Relaxed surfaces of BaCu9Al4 (I4/mcm)

Miller indices refer to the conventional cell with roughly a = 8.4 Å, c = 11.8 Å. A slab's termination, or an adsorbate's site, needn't be the most stable one. Unless it was free, the lattice is the bulk crystal's, which may come from another functional.

A (110) slab (16 Al, 4 Ba and 36 Cu atoms), relaxed in r2SCAN:
56
Lattice="8.3816 0 0 -0.038 8.3816 0 0 0 27.6803" pbc="T T F"
Ba 2.086 2.095 7.79
Cu 2.939 5.328 8.882
Cu 1.195 7.244 8.882
Cu 5.337 1.168 8.965
Cu 7.216 3.022 8.965
Al 0.546 4.852 9.326
Al 3.588 7.721 9.326
Cu 7.84 0.585 9.601
Cu 4.713 3.605 9.601
Al 6.654 4.704 10.793
Al 5.862 7.868 10.793
Cu 1.627 0.322 10.879
Al 3.737 1.664 10.858
Cu 6.277 2.095 10.947
Al 0.435 2.527 10.858
Cu 2.545 3.869 10.879
Cu 4.448 5.801 10.875
Cu 8.067 6.772 10.875
Cu 2.067 6.286 10.971
Cu 7.821 0.544 12.223
Cu 4.732 3.647 12.223
Al 0.595 4.816 12.326
Al 3.539 7.756 12.326
Cu 5.306 1.128 12.914
Cu 7.248 3.063 12.914
Cu 3.022 5.321 13.079
Cu 1.112 7.251 13.079
Ba 2.086 2.095 13.845
Ba 6.258 6.286 13.835
Cu 7.231 1.13 14.601
Cu 5.322 3.06 14.601
Cu 1.096 5.319 14.767
Cu 3.038 7.254 14.767
Al 4.805 0.625 15.354
Al 7.749 3.566 15.354
Cu 3.611 4.734 15.457
Cu 0.522 7.838 15.457
Cu 6.277 2.095 16.709
Cu 2.067 6.286 16.733
Cu 0.276 1.61 16.805
Cu 3.896 2.581 16.805
Cu 5.799 4.512 16.802
Al 7.909 5.855 16.822
Al 4.607 6.717 16.822
Cu 6.716 8.06 16.802
Al 2.482 0.513 16.887
Al 1.69 3.677 16.887
Cu 3.631 4.776 18.079
Cu 0.503 7.796 18.079
Al 4.755 0.661 18.354
Al 7.798 3.53 18.354
Cu 1.127 5.359 18.715
Cu 3.007 7.213 18.715
Cu 7.149 1.137 18.798
Cu 5.405 3.054 18.798
Ba 6.258 6.286 19.89

A (110) slab (16 Al, 4 Ba and 36 Cu atoms), relaxed in r2SCAN with the first 18 atoms held:
56
Lattice="8.3816 0 0 -0.038 8.3816 0 0 0 26.8941" pbc="T T F"
Cu 7.824 0.555 12.208
Cu 4.729 3.636 12.208
Al 0.605 4.818 12.348
Al 3.528 7.754 12.348
Cu 5.324 1.138 12.911
Cu 7.23 3.053 12.911
Cu 3.015 5.342 13.054
Cu 1.119 7.23 13.054
Ba 2.086 2.095 13.84
Ba 6.258 6.286 13.84
Cu 7.225 1.152 14.626
Cu 5.329 3.039 14.626
Cu 1.114 5.329 14.769
Cu 3.02 7.244 14.769
Al 4.815 0.627 15.332
Al 7.738 3.563 15.332
Cu 3.615 4.745 15.473
Cu 0.519 7.827 15.473
Ba 2.086 2.095 7.808
Ba 6.258 6.286 7.808
Cu 5.344 1.159 8.915
Cu 7.209 3.032 8.915
Cu 2.995 5.363 8.854
Cu 1.139 7.21 8.854
Al 0.595 4.807 9.342
Al 3.539 7.765 9.342
Cu 7.821 0.558 9.554
Cu 4.732 3.633 9.554
Cu 1.626 0.317 10.867
Al 3.743 1.678 10.856
Cu 6.277 2.095 10.918
Al 0.429 2.513 10.856
Cu 2.546 3.873 10.867
Al 6.683 4.631 10.856
Cu 4.482 5.818 10.867
Cu 2.067 6.286 10.948
Cu 8.034 6.754 10.867
Al 5.832 7.941 10.856
Cu 6.277 2.095 16.739
Cu 2.067 6.286 16.747
Cu 0.287 1.614 16.785
Cu 3.885 2.577 16.785
Cu 5.784 4.485 16.785
Cu 6.731 8.087 16.785
Al 2.495 0.515 16.866
Al 1.677 3.676 16.866
Al 7.84 5.885 16.866
Al 4.675 6.688 16.866
Cu 3.605 4.755 18.045
Cu 0.529 7.817 18.045
Al 4.814 0.626 18.298
Al 7.74 3.565 18.298
Cu 1.117 5.332 18.678
Cu 3.017 7.241 18.678
Cu 7.207 1.169 18.786
Cu 5.346 3.021 18.786

A (001) slab (16 Al, 4 Ba and 36 Cu atoms), relaxed in r2SCAN:
56
Lattice="8.4006 0 0 0 8.4006 0 0 0 27.6266" pbc="T T F"
Ba 0 0 7.945
Al 3.282 1.025 8.904
Al 7.375 3.282 8.904
Al 1.025 5.118 8.904
Al 5.118 7.375 8.904
Cu 5.701 1.476 9.567
Cu 1.476 2.699 9.567
Cu 6.925 5.701 9.567
Cu 2.699 6.925 9.567
Cu 4.2 0 10.938
Cu 1.694 0.567 10.88
Cu 7.834 1.694 10.88
Cu 3.648 2.524 10.899
Cu 5.877 3.648 10.899
Cu 0 4.2 10.938
Cu 2.524 4.753 10.899
Cu 4.753 5.877 10.899
Cu 0.567 6.707 10.88
Cu 6.707 7.834 10.88
Cu 5.643 1.443 12.224
Cu 1.443 2.757 12.224
Cu 6.958 5.643 12.224
Cu 2.757 6.958 12.224
Al 3.132 1.075 12.947
Al 7.326 3.132 12.947
Al 1.075 5.269 12.947
Al 5.269 7.326 12.947
Ba 0 0 13.777
Ba 4.2 4.2 13.85
Al 5.275 1.069 14.68
Al 1.069 3.126 14.68
Al 7.332 5.275 14.68
Al 3.126 7.332 14.68
Cu 2.757 1.443 15.402
Cu 6.958 2.757 15.402
Cu 1.443 5.643 15.402
Cu 5.643 6.958 15.402
Cu 4.2 0 16.688
Cu 6.724 0.553 16.728
Cu 0.553 1.676 16.728
Cu 4.767 2.506 16.746
Cu 2.506 3.634 16.746
Cu 0 4.2 16.688
Cu 5.894 4.767 16.746
Cu 3.634 5.894 16.746
Cu 7.848 6.724 16.728
Cu 1.676 7.848 16.728
Cu 2.724 1.501 18.059
Cu 6.899 2.724 18.059
Cu 1.501 5.676 18.059
Cu 5.676 6.899 18.059
Al 5.225 0.918 18.723
Al 0.918 3.175 18.723
Al 7.483 5.225 18.723
Al 3.175 7.483 18.723
Ba 4.2 4.2 19.681

A (100) slab (24 Al, 6 Ba and 54 Cu atoms), relaxed in r2SCAN:
84
Lattice="8.4006 0 0 0 11.8266 0 0 0 28.4009" pbc="T T F"
Ba 0.028 8.825 7.793
Cu 4.379 5.908 8.026
Cu 6.663 5.957 8.738
Cu 1.771 11.796 8.751
Al 5.239 8.043 8.934
Al 5.289 3.783 9
Al 3.154 9.731 8.991
Al 3.057 2.171 9.084
Cu 2.874 4.655 9.437
Cu 2.83 7.24 9.392
Cu 5.451 1.296 9.477
Cu 5.522 10.503 9.452
Cu 0.618 5.947 9.679
Cu 7.737 11.788 9.681
Cu 3.577 11.813 10.419
Cu 4.813 5.941 10.519
Cu 1.392 1.359 10.684
Cu 6.988 4.531 10.676
Cu 6.985 7.32 10.701
Cu 1.403 10.428 10.698
Al 7.344 2.094 10.923
Al 1.062 3.809 10.918
Al 1.06 7.993 11.025
Al 7.352 9.741 11.03
Cu 5.897 0.002 11.547
Cu 2.483 5.912 11.552
Cu 8.372 0.008 12.114
Cu 0.015 5.896 12.11
Ba 4.202 8.87 12.141
Ba 4.207 2.954 12.178
Cu 5.949 5.912 12.732
Cu 2.472 11.82 12.693
Al 1.033 2.07 13.115
Al 7.37 3.831 13.113
Al 7.362 7.981 13.149
Al 1.037 9.755 13.15
Cu 6.946 1.358 13.544
Cu 1.458 4.542 13.53
Cu 1.452 7.264 13.527
Cu 6.953 10.474 13.542
Cu 4.787 0.002 13.824
Cu 3.627 5.904 13.812
Cu 0.587 0.002 14.577
Cu 7.827 5.904 14.589
Cu 2.746 1.358 14.857
Cu 5.658 4.542 14.87
Cu 5.652 7.264 14.874
Cu 2.752 10.474 14.859
Al 5.234 2.07 15.286
Al 3.17 3.831 15.288
Al 3.162 7.981 15.252
Al 5.237 9.755 15.251
Cu 1.749 5.912 15.669
Cu 6.673 11.82 15.708
Ba 0.007 2.954 16.223
Cu 4.172 0.008 16.286
Cu 4.216 5.896 16.291
Ba 0.002 8.87 16.26
Cu 6.684 5.912 16.849
Cu 1.696 0.002 16.854
Al 5.26 7.993 17.376
Al 3.152 9.741 17.371
Al 3.143 2.094 17.478
Al 5.263 3.809 17.483
Cu 5.592 1.359 17.717
Cu 2.788 4.531 17.725
Cu 2.784 7.32 17.7
Cu 5.604 10.428 17.703
Cu 0.613 5.941 17.882
Cu 7.778 11.813 17.982
Cu 4.818 5.947 18.722
Cu 3.537 11.788 18.72
Cu 1.25 1.296 18.924
Cu 1.322 10.503 18.949
Cu 7.075 4.655 18.963
Cu 7.03 7.24 19.009
Al 7.257 2.171 19.317
Al 1.088 3.783 19.401
Al 7.354 9.731 19.41
Al 1.038 8.043 19.467
Cu 5.972 11.796 19.65
Cu 2.463 5.957 19.663
Cu 0.179 5.908 20.375
Ba 4.228 8.825 20.608

A (101) slab (16 Al, 4 Ba and 36 Cu atoms), relaxed in r2SCAN with the first 21 atoms held:
56
Lattice="8.3816 0 0 4.1718 7.2697 0 0 0 29.2504" pbc="T T F"
Cu 4.767 0.784 12.549
Cu 9.533 3.853 12.642
Al 4.614 6.318 12.689
Cu 10.487 6.073 13.037
Cu 7.268 1.023 13.431
Al 7.978 5.827 13.384
Cu 3.653 4.092 13.524
Cu 5.367 2.416 14.431
Al 7.776 3.296 14.409
Cu 5.821 5.039 14.502
Ba 2.124 1.23 14.749
Cu 9.533 7.189 14.996
Al 10.073 4.625 15.088
Cu 3.653 6.277 15.067
Cu 7.263 1.328 15.973
Cu 3.915 3.935 16.066
Al 7.776 5.711 16.113
Cu 6.315 3.657 16.461
Al 4.853 1.603 16.808
Cu 8.715 3.379 16.855
Cu 5.367 5.985 16.949
Ba 10.277 5.903 7.867
Al 5.887 2.099 8.445
Cu 5.394 4.574 8.508
Cu 7.718 3.852 8.736
Cu 8.069 1.507 9.31
Al 3.566 3.153 9.263
Cu 7.157 6.154 9.294
Cu 2.088 1.206 9.469
Al 4.769 6.506 9.911
Cu 4.431 0.877 10.032
Cu 9.643 3.477 10.124
Al 6.684 0.227 10.95
Cu 3.071 4.962 11.041
Cu 8.949 5.805 10.98
Ba 6.257 3.658 11.452
Cu 6.753 7.154 11.592
Al 9.022 1.569 11.661
Cu 3.054 2.438 11.666
Cu 0.603 1.032 17.808
Al 2.573 2.681 17.796
Cu 3.067 0.162 17.891
Ba 10.507 6.121 18.054
Cu 6.784 2.265 18.461
Cu 7.335 4.856 18.521
Al 4.926 4.053 18.622
Cu 8.975 3.102 19.326
Cu 5.459 6.354 19.405
Al 4.627 1.564 19.615
Cu 2.144 1.253 19.983
Cu 3.033 3.465 20.118
Al 8.088 0.984 20.219
Cu 7.889 6.597 20.189
Cu 9.578 4.916 20.768
Al 3.7 5.615 20.92
Cu 10.157 7.253 20.957

A (310) slab (32 Al, 8 Ba and 72 Cu atoms), relaxed in r2SCAN with the first 48 atoms held:
112
Lattice="11.8266 0 0 -5.9133 13.2825 0 0 0 26.8655" pbc="T T F"
Al -2.071 10.632 11.437
Al 2.071 10.632 11.437
Cu 4.562 5.728 11.607
Cu 7.264 5.728 11.607
Cu 4.562 10.128 11.689
Cu 7.264 10.128 11.689
Cu 0 0.845 12.131
Ba 2.957 2.657 12.104
Ba 8.87 2.657 12.104
Cu 0 4.468 12.078
Al -2.071 5.98 12.111
Al 2.071 5.98 12.111
Al -3.842 12.615 12.098
Al 3.842 12.615 12.098
Cu -1.351 8.467 12.52
Cu 1.351 8.467 12.52
Cu -1.351 12.867 12.602
Cu 1.351 12.867 12.602
Al 3.842 7.963 12.772
Al 7.985 7.963 12.772
Cu 0 10.599 12.949
Cu 5.913 4.09 13.213
Cu 5.913 11.735 13.328
Cu 0 6.641 13.433
Cu 5.913 6.641 13.433
Cu 5.913 1.548 13.538
Cu 5.913 9.193 13.652
Cu 0 2.683 13.916
Al 3.842 5.319 14.094
Al 7.985 5.319 14.094
Cu 1.351 0.415 14.263
Cu 10.476 0.415 14.263
Cu -1.351 4.815 14.346
Cu 1.351 4.815 14.346
Cu 0 12.438 14.734
Al 3.842 0.667 14.767
Al 7.985 0.667 14.767
Al -2.071 7.302 14.755
Al 2.071 7.302 14.755
Cu 0 8.814 14.788
Ba -2.957 10.626 14.761
Ba 2.957 10.626 14.761
Cu 4.562 3.154 15.176
Cu 7.264 3.154 15.176
Cu 4.562 7.554 15.259
Cu 7.264 7.554 15.259
Al 2.071 2.65 15.428
Al 9.755 2.65 15.428
Cu 0 1.489 8.187
Cu 5.913 12.24 8.441
Cu 5.913 0.072 8.806
Al 2.139 2.617 8.849
Al 9.687 2.617 8.849
Cu -1.321 11.092 9.083
Cu 1.321 11.092 9.083
Cu 4.62 2.258 9.219
Cu 7.206 2.258 9.219
Ba -2.863 7.938 9.196
Ba 2.863 7.938 9.196
Al 3.828 4.636 9.445
Al 7.998 4.636 9.445
Al -3.827 11.289 9.404
Al 3.827 11.289 9.404
Cu 5.913 9.89 9.545
Cu 5.913 6.032 9.601
Cu 1.384 0.498 9.908
Cu 10.443 0.498 9.908
Al 3.785 0.032 10.005
Al 8.041 0.032 10.005
Cu -1.319 4.79 9.983
Cu 1.319 4.79 9.983
Cu 0 2.658 10.308
Cu 0 9.41 10.577
Cu 5.913 3.781 10.682
Cu 0 11.985 10.844
Cu 5.913 11.992 10.849
Cu 0 6.84 10.914
Cu 5.913 1.217 11.067
Cu 5.913 7.997 11.228
Cu 5.913 5.275 15.624
Cu 5.913 12.065 15.817
Cu 0 6.436 15.945
Cu 0 1.291 16.023
Cu 5.913 1.294 16.012
Cu 5.913 9.525 16.116
Cu 0 3.863 16.279
Cu 0 10.66 16.482
Cu -1.33 8.439 16.901
Cu 1.33 8.439 16.901
Al -3.786 13.23 16.859
Al 3.786 13.23 16.859
Cu -1.385 12.79 16.956
Cu 1.385 12.79 16.956
Cu 5.913 3.395 17.321
Cu 5.913 7.17 17.257
Al -3.798 8.632 17.441
Al 3.798 8.632 17.441
Al 3.824 1.986 17.452
Al 8.003 1.986 17.452
Ba 2.849 5.336 17.684
Ba 8.978 5.336 17.684
Cu -4.612 11.025 17.712
Cu 4.612 11.025 17.712
Cu 1.321 2.182 17.778
Cu 10.506 2.182 17.778
Al -2.134 10.665 18.082
Al 2.134 10.665 18.082
Cu 5.913 13.212 18.07
Cu 5.913 1.057 18.422
Cu 5.913 9.149 18.617
Cu 0 9.449 18.663
Cu 0 11.85 18.706

A (111) slab (32 Al, 8 Ba and 72 Cu atoms), relaxed in r2SCAN with the first 44 atoms held:
112
Lattice="11.8803 0 0 5.9401 13.2345 0 0 0 26.4037" pbc="T T F"
Al 2.97 5.381 11.349
Al 14.85 12.005 11.336
Cu 6.869 2.492 11.551
Cu 10.952 2.492 11.551
Cu 4.308 7.549 11.648
Cu 13.513 7.549 11.648
Al 1.492 3.136 11.875
Al 4.448 3.136 11.875
Cu 0.786 0.685 12.14
Cu 5.154 0.685 12.14
Cu 8.91 12.396 12.163
Ba 5.94 10.544 12.272
Ba 11.88 10.544 12.272
Cu 6.726 7.17 12.404
Cu 11.094 7.17 12.404
Cu 8.91 8.693 12.381
Al 7.432 4.718 12.669
Al 10.388 4.718 12.669
Cu 7.573 0.305 12.897
Cu 10.248 0.305 12.897
Cu 5.011 5.362 12.993
Cu 12.809 5.362 12.993
Al 8.91 2.473 13.195
Al 14.85 9.084 13.208
Cu 2.97 1.576 13.376
Cu 2.97 6.569 13.599
Cu 8.91 6.569 13.599
Cu 14.85 11.562 13.823
Al 2.97 4.055 13.99
Al 8.91 10.666 14.003
Cu 5.011 7.776 14.205
Cu 12.809 7.776 14.205
Cu 7.573 12.834 14.302
Cu 10.248 12.834 14.302
Al 7.432 8.42 14.529
Al 10.388 8.42 14.529
Cu 8.91 4.446 14.817
Cu 6.726 5.969 14.794
Cu 11.094 5.969 14.794
Ba 5.94 2.594 14.926
Ba 11.88 2.594 14.926
Cu 8.91 0.742 15.035
Cu 12.666 12.454 15.058
Cu 17.034 12.454 15.058
Al 8.91 11.544 8.045
Cu 8.91 4.233 8.261
Cu 8.91 9.071 8.385
Cu 14.85 9.331 8.371
Cu 2.97 0.864 8.644
Al 8.91 0.101 8.767
Al 8.91 6.635 8.786
Cu 6.889 10.326 9.047
Cu 10.931 10.326 9.047
Cu 7.621 2.235 9.132
Cu 10.199 2.235 9.132
Al 13.312 11.148 9.132
Al 16.388 11.148 9.132
Ba 5.76 5.281 9.224
Ba 12.061 5.281 9.224
Cu 5.105 8.724 9.586
Cu 12.715 8.724 9.586
Cu 14.85 7.291 9.662
Cu 5.145 1.861 9.811
Cu 12.676 1.861 9.811
Cu 2.97 3.296 9.819
Al 7.329 12.641 9.919
Al 10.491 12.641 9.919
Cu 7.51 8.164 10.249
Cu 10.31 8.164 10.249
Cu 6.879 0.078 10.323
Cu 10.941 0.078 10.323
Al 8.91 3.823 10.608
Al 8.91 10.38 10.592
Cu 14.85 9.584 10.755
Cu 2.97 1.215 10.976
Cu 8.91 1.26 11.028
Cu 8.91 6.252 11.211
Al 4.499 9.98 15.307
Al 13.321 9.98 15.307
Cu 4.355 5.616 15.46
Cu 13.466 5.616 15.46
Cu 6.906 10.624 15.599
Cu 10.915 10.624 15.599
Al 2.97 1.186 15.854
Al 14.85 7.73 15.85
Cu 8.91 6.861 16.05
Cu 8.91 11.963 16.161
Cu 14.85 11.904 16.373
Cu 2.97 3.615 16.512
Al 8.91 9.308 16.693
Al 8.91 2.698 16.792
Cu 7.591 4.845 16.861
Cu 10.229 4.845 16.861
Cu 6.835 13.178 16.928
Cu 10.986 13.178 16.928
Al 7.475 0.454 17.261
Al 10.346 0.454 17.261
Cu 14.85 9.714 17.265
Cu 5.207 11.277 17.298
Cu 12.613 11.277 17.298
Cu 5.145 4.468 17.44
Cu 12.675 4.468 17.44
Cu 2.97 5.836 17.451
Ba 5.96 7.769 17.813
Ba 11.86 7.769 17.813
Cu 6.732 2.722 17.931
Cu 11.088 2.722 17.931
Cu 7.612 10.999 17.985
Cu 10.208 10.999 17.985
Al 1.598 2.141 18.069
Al 4.342 2.141 18.069
Al 8.91 13.099 18.443

A (211) slab (24 Al, 6 Ba and 54 Cu atoms), relaxed in r2SCAN with the first 32 atoms held:
84
Lattice="8.3816 0 0 4.1338 13.905 0 0 0 26.3642" pbc="T T F"
Cu 5.821 0.291 11.174
Ba 2.086 6.97 11.303
Al 8.987 10.069 11.489
Al 5.825 13.547 11.481
Cu 7.23 8.232 11.734
Cu 3.058 3.65 11.845
Cu 8.049 12.464 11.992
Cu 4.729 9.06 12.121
Cu 10.449 12.028 12.198
Cu 3.653 1.09 12.276
Cu 4.467 11.591 12.404
Cu 5.324 6.501 12.552
Cu 1.152 1.918 12.663
Al 7.776 0.081 12.907
Al 6.691 10.509 12.916
Ba 6.296 3.181 13.093
Cu 10.942 9.86 13.223
Cu 9.539 4.37 13.401
Cu 7.824 6.274 13.437
Al 3.566 5.145 13.815
Al 8.786 8.623 13.807
Cu 9.501 13.814 13.77
Cu 6.277 8.239 13.989
Cu 3.053 2.663 14.207
Al 3.768 7.854 14.17
Al 8.987 11.332 14.162
Cu 4.729 10.203 14.54
Cu 11.397 12.107 14.576
Cu 9.993 6.617 14.755
Ba 6.258 13.296 14.884
Al 9.025 2.491 15.07
Al 5.863 5.968 15.061
Al 4.872 3.88 8.029
Al 10.068 7.1 8.065
Cu 3.105 2.04 8.312
Cu 11.248 11.014 8.524
Cu 6.281 5.827 8.575
Cu 3.901 6.216 8.556
Cu 8.985 2.777 8.701
Cu 3.526 8.609 8.918
Cu 8.622 5.298 8.957
Cu 1.176 0.277 9.112
Cu 9.537 9.377 9.136
Ba 6.281 10.804 9.145
Al 2.482 4.289 9.186
Al 7.744 7.67 9.311
Cu 6.798 3.649 9.631
Cu 9.451 11.958 9.911
Cu 7.773 13.899 9.909
Al 4.762 2.251 10.168
Cu 5.389 7.531 10.185
Al 11.879 12.764 10.171
Al 7.845 1.555 10.509
Cu 2.14 1.965 10.461
Al 4.811 5.016 10.601
Cu 3.054 10.233 10.728
Cu 8.941 3.87 11.001
Cu 7.22 5.79 11.028
Cu 7.206 0.699 15.313
Cu 7.259 10.009 15.333
Cu 4.749 1.469 15.643
Cu 8.063 4.869 15.57
Cu 2.128 4.39 15.685
Cu 7.83 7.405 15.87
Cu 4.562 4.052 15.95
Cu 5.284 8.223 16.244
Cu 9.546 12.842 16.151
Al 3.565 6.425 16.52
Al 6.757 2.932 16.586
Cu 2.508 2.181 16.84
Cu 5.37 10.766 16.848
Cu 12.028 12.699 16.886
Ba 10.571 9.563 16.986
Cu 9.557 6.13 17.211
Al 7.759 11.507 17.357
Al 0.348 1.093 17.45
Cu 7.148 9.122 17.53
Cu 6.292 0.674 17.644
Al 9.082 3.759 17.703
Al 3.859 0.252 17.762
Cu 4.685 2.582 17.892
Cu 3.064 4.464 17.94
Cu 5.829 12.96 17.926
Ba 6.325 5.861 18.553
